Relaxed structures: P63mc BeO(10-10) on I4/mcm TlInSe2(110)

7 cells of BeO(10-10) on 2 of TlInSe2(110), with [2-42-3] along [1-1-1]; the film is strained by −0.3% and −4.3% in the plane and +1.2% along its normal. The learned potential PET-MAD placed the film on the substrate, for up to three pairs of terminations. DFT then relaxed up to 6 Å on each side of the interface, with the rest of the substrate held and the rest of the film rigid, and the same atoms of each slab alone.

The interface (98 Be, 16 In, 98 O, 32 Se and 16 Tl atoms), relaxed in r2SCAN+rVV10:
260
Lattice="6.6595 0 0 0.4198 11.767 0 0 0 53.76" pbc="T T F"
Tl 2.641 4.356 7.095
Tl 6.18 10.24 7.095
Se 4.222 1.463 7.607
Se 1.102 7.347 7.607
In 3.251 0.064 9.576
In 5.168 2.87 9.58
Se 1.039 3.466 9.619
Se 4.261 5.348 9.603
In 6.79 5.948 9.576
In 2.048 8.753 9.58
Se 4.579 9.349 9.619
Se 1.141 11.232 9.603
Se 4.211 1.464 11.576
Se 1.091 7.348 11.576
Tl 0.885 1.471 12.472
Tl 2.655 4.413 12.472
Tl 4.425 7.354 12.472
Tl 6.194 10.296 12.472
Se 5.984 4.413 13.344
Se 2.865 10.296 13.344
In 3.33 0 15.325
Se 5.913 0.449 15.325
Se 2.517 2.492 15.325
In 5.1 2.942 15.325
In 0.21 5.883 15.325
Se 2.793 6.333 15.325
Se 6.056 8.376 15.325
In 1.98 8.825 15.325
Se 5.984 4.413 17.307
Se 2.865 10.296 17.307
Tl 0.885 1.471 18.179
Tl 2.655 4.413 18.179
Tl 4.425 7.354 18.179
Tl 6.194 10.296 18.179
Se 4.215 1.471 19.05
Se 1.095 7.354 19.05
In 3.33 0 21.032
In 5.1 2.942 21.032
Se 1.023 3.391 21.032
Se 4.287 5.434 21.032
In 0.21 5.883 21.032
In 1.98 8.825 21.032
Se 4.562 9.275 21.032
Se 1.167 11.318 21.032
Se 4.215 1.471 23.013
Se 1.095 7.354 23.013
Tl 0.885 1.471 23.885
Tl 2.655 4.413 23.885
Tl 4.425 7.354 23.885
Tl 6.194 10.296 23.885
Se 6.021 4.421 24.744
Se 2.83 10.257 24.789
Se 5.91 0.437 26.661
Se 2.532 2.424 26.698
In 5.087 2.955 26.708
In 3.791 11.704 26.733
In 0.269 5.787 26.798
Se 2.812 6.409 26.821
Se 6.02 8.283 26.759
In 1.888 8.869 26.789
Se 5.961 4.341 28.715
Se 2.883 10.285 28.773
Tl 0.89 1.384 29.126
Tl 4.425 7.452 29.232
O 0.231 0.254 31.794
O 2.19 1.933 31.783
O 4.158 3.61 31.786
O 6.122 5.299 31.812
O 1.43 6.975 31.773
O 3.393 8.648 31.801
O 5.353 10.329 31.777
Be 2.464 9.812 31.945
Be 5.963 1.401 32.029
Be 1.266 3.089 32.011
Be 3.24 4.758 32.007
Be 5.195 6.447 31.995
Be 0.506 8.119 32.008
Be 4.425 11.473 31.992
Be 1.569 0.67 32.478
O 4.546 1.069 32.543
Be 3.53 2.355 32.46
Be 5.489 4.038 32.462
Be 0.798 5.719 32.46
Be 2.756 7.394 32.475
Be 4.724 9.078 32.475
O 1.055 9.481 32.534
Be 6.683 10.748 32.454
O 3.009 11.158 32.542
O 6.514 2.756 32.557
O 1.821 4.438 32.55
O 3.78 6.116 32.557
O 5.75 7.801 32.558
O 1.226 1.076 34.119
O 3.188 2.756 34.118
O 5.15 4.437 34.125
O 0.459 6.122 34.123
O 2.417 7.801 34.12
O 4.381 9.483 34.121
O 6.343 11.161 34.116
Be 4.904 0.648 34.163
Be 0.21 2.336 34.168
Be 2.174 4.017 34.164
Be 4.139 5.696 34.163
Be 6.101 7.376 34.163
Be 1.405 9.061 34.154
Be 3.362 10.736 34.155
O 3.572 0.233 34.933
Be 2.546 1.512 34.908
O 5.536 1.912 34.933
Be 4.507 3.194 34.907
O 0.841 3.597 34.935
Be 6.47 4.877 34.906
O 2.804 5.277 34.936
Be 1.775 6.556 34.91
O 4.766 6.96 34.936
Be 3.737 8.236 34.907
O 6.731 8.642 34.932
Be 5.701 9.917 34.907
O 2.031 10.321 34.932
Be 1.001 11.596 34.907
O 0.246 0.233 36.47
Be 5.881 1.505 36.486
O 2.208 1.914 36.47
Be 1.184 3.186 36.486
O 4.171 3.595 36.47
Be 3.147 4.867 36.486
O 6.134 5.276 36.47
Be 5.109 6.548 36.486
O 1.437 6.957 36.47
Be 0.413 8.229 36.486
O 3.4 8.638 36.47
Be 2.375 9.91 36.486
O 5.362 10.319 36.47
Be 4.338 11.591 36.486
Be 1.57 0.664 37.278
O 4.557 1.074 37.295
Be 3.533 2.345 37.278
O 6.52 2.755 37.295
Be 5.495 4.027 37.278
O 1.823 4.436 37.295
Be 0.799 5.707 37.278
O 3.786 6.117 37.295
Be 2.761 7.388 37.278
O 5.749 7.798 37.295
Be 4.724 9.069 37.278
O 1.052 9.479 37.295
Be 6.687 10.751 37.278
O 3.015 11.16 37.295
Be 4.899 0.665 38.843
O 1.227 1.074 38.827
Be 0.203 2.346 38.843
O 3.19 2.755 38.827
Be 2.165 4.027 38.843
O 5.152 4.436 38.827
Be 4.128 5.708 38.843
O 0.456 6.117 38.827
Be 6.091 7.389 38.843
O 2.418 7.798 38.827
Be 1.394 9.07 38.843
O 4.381 9.479 38.827
Be 3.357 10.751 38.843
O 6.344 11.16 38.827
Be 2.551 1.505 39.635
Be 4.514 3.186 39.635
Be 6.477 4.867 39.635
Be 1.78 6.548 39.635
Be 3.743 8.229 39.635
Be 5.705 9.91 39.635
Be 1.009 11.591 39.635
O 3.576 0.233 39.651
O 5.539 1.914 39.651
O 0.842 3.595 39.651
O 2.805 5.276 39.651
O 4.767 6.957 39.651
O 6.73 8.638 39.651
O 2.033 10.319 39.651
O 0.246 0.233 41.183
Be 5.881 1.505 41.199
O 2.208 1.914 41.183
Be 1.184 3.186 41.199
O 4.171 3.595 41.183
Be 3.147 4.867 41.199
O 6.134 5.276 41.183
Be 5.109 6.548 41.199
O 1.437 6.957 41.183
Be 0.413 8.229 41.199
O 3.4 8.638 41.183
Be 2.375 9.91 41.199
O 5.362 10.319 41.183
Be 4.338 11.591 41.199
Be 1.57 0.664 41.991
O 4.557 1.074 42.008
Be 3.533 2.345 41.991
O 6.52 2.755 42.008
Be 5.495 4.027 41.991
O 1.823 4.436 42.008
Be 0.799 5.707 41.991
O 3.786 6.117 42.008
Be 2.761 7.388 41.991
O 5.749 7.798 42.008
Be 4.724 9.069 41.991
O 1.052 9.479 42.008
Be 6.687 10.751 41.991
O 3.015 11.16 42.008
O 1.224 1.077 43.537
O 3.187 2.758 43.537
O 5.15 4.439 43.537
O 0.453 6.12 43.537
O 2.415 7.801 43.537
O 4.378 9.482 43.537
O 6.341 11.163 43.537
Be 4.895 0.672 43.563
Be 0.198 2.353 43.563
Be 2.161 4.034 43.563
Be 4.124 5.715 43.563
Be 6.086 7.396 43.563
Be 1.389 9.077 43.563
Be 3.352 10.758 43.563
Be 2.561 1.493 44.299
Be 4.524 3.174 44.299
Be 6.487 4.855 44.299
Be 1.79 6.536 44.299
Be 3.752 8.217 44.299
Be 5.715 9.898 44.299
Be 1.018 11.579 44.299
O 3.574 0.238 44.352
O 5.537 1.919 44.352
O 0.84 3.6 44.352
O 2.803 5.281 44.352
O 4.765 6.962 44.352
O 6.728 8.643 44.352
O 2.031 10.324 44.352
O 0.24 0.236 45.909
O 2.202 1.917 45.909
O 4.165 3.598 45.909
O 6.128 5.279 45.909
O 1.431 6.96 45.909
O 3.393 8.641 45.909
O 5.356 10.322 45.909
Be 5.878 1.513 46.003
Be 1.181 3.194 46.003
Be 3.144 4.875 46.003
Be 5.107 6.556 46.003
Be 0.41 8.237 46.003
Be 2.373 9.918 46.003
Be 4.335 11.599 46.003
Be 1.663 0.552 46.433
Be 3.626 2.233 46.433
Be 5.588 3.914 46.433
Be 0.892 5.595 46.433
Be 2.854 7.276 46.433
Be 4.817 8.957 46.433
Be 6.78 10.638 46.433
O 4.546 1.089 46.686
O 6.508 2.77 46.686
O 1.812 4.451 46.686
O 3.774 6.132 46.686
O 5.737 7.813 46.686
O 1.04 9.494 46.686
O 3.003 11.175 46.686

The strained slab of P63mc BeO(10-10) alone (98 Be and 98 O atoms), relaxed in r2SCAN+rVV10:
196
Lattice="6.6595 0 0 0.4198 11.767 0 0 0 28" pbc="T T F"
O 0.239 0.237 6.541
O 2.201 1.918 6.541
O 4.164 3.599 6.541
O 6.127 5.28 6.541
O 1.43 6.961 6.541
O 3.392 8.642 6.541
O 5.355 10.323 6.541
Be 5.978 1.38 6.784
Be 1.281 3.061 6.784
Be 3.244 4.742 6.784
Be 5.207 6.423 6.784
Be 0.51 8.104 6.784
Be 2.472 9.785 6.784
Be 4.435 11.466 6.784
Be 1.571 0.659 7.218
Be 3.534 2.341 7.218
Be 5.497 4.021 7.218
Be 0.8 5.702 7.218
Be 2.763 7.384 7.218
Be 4.725 9.065 7.218
Be 6.688 10.745 7.218
O 4.558 1.061 7.313
O 6.52 2.742 7.313
O 1.823 4.423 7.313
O 3.786 6.104 7.313
O 5.749 7.785 7.313
O 1.052 9.466 7.313
O 3.015 11.147 7.313
Be 4.911 0.642 8.929
O 1.229 1.066 8.88
Be 0.214 2.323 8.929
O 3.191 2.747 8.88
Be 2.176 4.004 8.929
O 5.154 4.428 8.88
Be 4.139 5.685 8.929
O 0.457 6.109 8.88
Be 6.102 7.366 8.929
O 2.42 7.79 8.88
Be 1.405 9.047 8.929
O 4.383 9.471 8.88
Be 3.368 10.728 8.929
O 6.345 11.152 8.88
O 3.577 0.224 9.697
Be 2.548 1.502 9.669
O 5.539 1.905 9.697
Be 4.51 3.183 9.669
O 0.842 3.586 9.697
Be 6.473 4.864 9.669
O 2.805 5.267 9.697
Be 1.776 6.545 9.669
O 4.768 6.948 9.697
Be 3.739 8.226 9.669
O 6.731 8.629 9.697
Be 5.701 9.907 9.669
O 2.034 10.31 9.697
Be 1.004 11.588 9.669
O 0.249 0.222 11.231
Be 5.884 1.494 11.248
O 2.211 1.903 11.231
Be 1.187 3.175 11.248
O 4.174 3.584 11.231
Be 3.15 4.856 11.248
O 6.137 5.265 11.231
Be 5.112 6.537 11.248
O 1.44 6.946 11.231
Be 0.416 8.218 11.248
O 3.403 8.627 11.231
Be 2.378 9.899 11.248
O 5.365 10.308 11.231
Be 4.341 11.58 11.248
Be 1.573 0.653 12.039
Be 3.536 2.334 12.039
Be 5.498 4.016 12.039
Be 0.802 5.697 12.039
Be 2.764 7.378 12.039
Be 4.727 9.059 12.039
Be 6.69 10.739 12.039
O 4.56 1.063 12.056
O 6.523 2.744 12.056
O 1.826 4.425 12.056
O 3.789 6.106 12.056
O 5.752 7.787 12.056
O 1.055 9.468 12.056
O 3.018 11.149 12.056
Be 4.902 0.654 13.604
O 1.23 1.063 13.588
Be 0.206 2.335 13.604
O 3.193 2.744 13.588
Be 2.168 4.016 13.604
O 5.155 4.425 13.588
Be 4.131 5.697 13.604
O 0.459 6.106 13.588
Be 6.094 7.378 13.604
O 2.421 7.787 13.588
Be 1.397 9.059 13.604
O 4.384 9.468 13.588
Be 3.36 10.74 13.604
O 6.347 11.149 13.588
O 3.579 0.222 14.413
Be 2.554 1.494 14.396
O 5.542 1.903 14.413
Be 4.517 3.175 14.396
O 0.845 3.584 14.413
Be 6.48 4.856 14.396
O 2.808 5.265 14.413
Be 1.783 6.537 14.396
O 4.77 6.946 14.413
Be 3.746 8.218 14.396
O 6.733 8.627 14.413
Be 5.708 9.899 14.396
O 2.036 10.308 14.413
Be 1.012 11.58 14.396
O 0.249 0.222 15.944
O 2.211 1.903 15.944
O 4.174 3.584 15.944
O 6.137 5.265 15.944
O 1.44 6.946 15.944
O 3.403 8.627 15.944
O 5.365 10.308 15.944
Be 5.884 1.494 15.961
Be 1.187 3.175 15.961
Be 3.15 4.856 15.961
Be 5.112 6.537 15.961
Be 0.416 8.218 15.961
Be 2.378 9.899 15.961
Be 4.341 11.58 15.961
Be 1.573 0.653 16.753
O 4.56 1.063 16.769
Be 3.536 2.334 16.753
O 6.523 2.744 16.769
Be 5.498 4.016 16.753
O 1.826 4.425 16.769
Be 0.802 5.697 16.753
O 3.789 6.106 16.769
Be 2.764 7.378 16.753
O 5.752 7.787 16.769
Be 4.727 9.059 16.753
O 1.055 9.468 16.769
Be 6.69 10.739 16.753
O 3.018 11.149 16.769
Be 4.898 0.661 18.325
O 1.227 1.066 18.299
Be 0.201 2.342 18.325
O 3.19 2.747 18.299
Be 2.164 4.023 18.325
O 5.152 4.428 18.299
Be 4.127 5.704 18.325
O 0.456 6.109 18.299
Be 6.089 7.385 18.325
O 2.418 7.79 18.299
Be 1.392 9.066 18.325
O 4.381 9.471 18.299
Be 3.355 10.747 18.325
O 6.344 11.152 18.299
O 3.577 0.227 19.113
Be 2.564 1.482 19.06
O 5.54 1.908 19.113
Be 4.527 3.163 19.06
O 0.843 3.589 19.113
Be 6.489 4.844 19.06
O 2.805 5.27 19.113
Be 1.793 6.525 19.06
O 4.768 6.951 19.113
Be 3.755 8.206 19.06
O 6.731 8.632 19.113
Be 5.718 9.887 19.06
O 2.034 10.313 19.113
Be 1.021 11.568 19.06
O 0.242 0.225 20.671
O 2.205 1.906 20.671
O 4.168 3.587 20.671
O 6.13 5.268 20.671
O 1.434 6.949 20.671
O 3.396 8.63 20.671
O 5.359 10.311 20.671
Be 5.881 1.502 20.764
Be 1.184 3.183 20.764
Be 3.147 4.864 20.764
Be 5.11 6.545 20.764
Be 0.413 8.226 20.764
Be 2.376 9.907 20.764
Be 4.338 11.588 20.764
Be 1.666 0.541 21.195
Be 3.629 2.222 21.195
Be 5.591 3.903 21.195
Be 0.894 5.584 21.195
Be 2.857 7.265 21.195
Be 4.82 8.946 21.195
Be 6.782 10.627 21.195
O 4.549 1.078 21.447
O 6.511 2.759 21.447
O 1.815 4.44 21.447
O 3.777 6.121 21.447
O 5.74 7.802 21.447
O 1.043 9.483 21.447
O 3.006 11.164 21.447
